Relaxed structures: P63/mmc Hf(10-10) on Fm-3m BaS(100)

4 cells of Hf(10-10) on 3 of BaS(100), with [1-210] along [001]; the film is strained by +0.4% and −4.6% in the plane and +1.5% along its normal. The learned potential PET-MAD placed the film on the substrate, for up to three pairs of terminations. DFT then relaxed up to 6 Å on each side of the interface, with the rest of the substrate held and the rest of the film rigid, and the same atoms of each slab alone.

The interface (Ba18Hf40S18), relaxed in r2SCAN+rVV10:
76
Lattice="4.517 4.517 0 -9.034 4.517 0 0 0 44.8" pbc="T T F"
S 0.002 0.002 7.119
Ba -2.255 2.259 7.113
S -4.515 4.519 7.119
S 0.002 4.519 7.119
Ba -6.772 6.776 7.113
Ba -2.255 6.776 7.113
S -2.257 2.264 10.245
S 2.26 2.264 10.245
S -2.257 6.781 10.245
Ba 0.004 0.004 10.253
Ba -4.513 4.521 10.253
Ba 0.004 4.521 10.253
S 0 0 13.461
Ba -2.259 2.258 13.461
Ba 2.259 2.259 13.461
S -4.517 4.517 13.461
S 0 4.517 13.461
Ba -2.259 6.775 13.461
Ba 0 0 16.655
S -2.259 2.258 16.655
S 2.259 2.259 16.655
Ba -4.517 4.517 16.655
Ba 0 4.517 16.655
S -2.259 6.775 16.655
Ba -2.259 2.255 19.803
S -0.015 4.529 19.765
Ba -6.759 6.756 19.78
Ba -2.271 6.786 19.786
S -4.523 4.521 19.889
S -4.509 9.022 19.856
Ba 0.187 4.321 22.793
Ba -0.139 0.126 23.01
Ba -4.37 4.368 23.068
S -2.252 2.244 23.168
S -6.532 6.525 23.782
S -2.568 7.081 23.82
Hf -1.306 3.265 25.576
Hf 1.243 5.815 25.576
Hf -6.811 4.547 25.678
Hf -4.555 6.804 25.674
Hf -1.619 6.121 26.133
Hf 1.561 2.957 26.237
Hf -0.576 0.57 26.688
Hf -4.003 3.994 26.696
Hf -5.788 5.777 28.293
Hf -3.305 7.815 28.269
Hf -2.291 2.284 28.447
Hf -0.051 4.56 28.372
Hf 0.524 1.698 29.336
Hf -5.111 2.881 29.337
Hf 2.81 3.984 29.338
Hf -2.889 5.102 29.339
Hf -1.164 3.418 31.173
Hf -6.81 4.548 31.173
Hf 1.094 5.677 31.173
Hf -4.552 6.806 31.173
Hf -0.601 0.593 32.136
Hf 1.657 2.851 32.136
Hf -3.989 3.98 32.136
Hf -1.73 6.239 32.136
Hf -2.294 2.29 33.942
Hf -0.036 4.549 33.942
Hf -5.682 5.678 33.942
Hf -3.423 7.936 33.942
Hf 0.527 1.724 34.962
Hf -5.119 2.853 34.962
Hf 2.785 3.982 34.962
Hf -2.861 5.111 34.962
Hf -1.169 3.411 36.731
Hf -6.815 4.54 36.731
Hf 1.089 5.669 36.731
Hf -4.557 6.799 36.731
Hf -0.606 0.59 37.72
Hf 1.652 2.848 37.72
Hf -3.994 3.978 37.72
Hf -1.735 6.236 37.72

The strained slab of P63/mmc Hf(10-10) alone (Hf40), relaxed in r2SCAN+rVV10:
40
Lattice="4.517 4.517 0 -9.034 4.517 0 0 0 25.6" pbc="T T F"
Hf -1.161 3.403 6.78
Hf -6.806 4.535 6.781
Hf 1.1 5.665 6.78
Hf -4.548 6.793 6.781
Hf -0.594 0.582 7.698
Hf 1.664 2.841 7.7
Hf -3.982 3.97 7.698
Hf -1.723 6.228 7.7
Hf -2.29 2.274 9.518
Hf -0.031 4.532 9.518
Hf -5.678 5.661 9.519
Hf -3.419 7.92 9.519
Hf 0.532 1.709 10.489
Hf -5.114 2.838 10.489
Hf 2.791 3.968 10.489
Hf -2.855 5.096 10.489
Hf -1.16 3.404 12.324
Hf -6.806 4.533 12.324
Hf 1.098 5.662 12.324
Hf -4.548 6.792 12.324
Hf -0.597 0.578 13.288
Hf 1.661 2.837 13.288
Hf -3.985 3.966 13.288
Hf -1.726 6.224 13.288
Hf -2.29 2.276 15.094
Hf -0.031 4.534 15.094
Hf -5.678 5.664 15.094
Hf -3.419 7.922 15.094
Hf 0.531 1.709 16.114
Hf -5.115 2.838 16.114
Hf 2.789 3.968 16.114
Hf -2.857 5.097 16.114
Hf -1.165 3.397 17.883
Hf -6.811 4.526 17.883
Hf 1.094 5.655 17.883
Hf -4.553 6.784 17.883
Hf -0.602 0.576 18.871
Hf 1.656 2.834 18.871
Hf -3.99 3.963 18.871
Hf -1.731 6.222 18.871
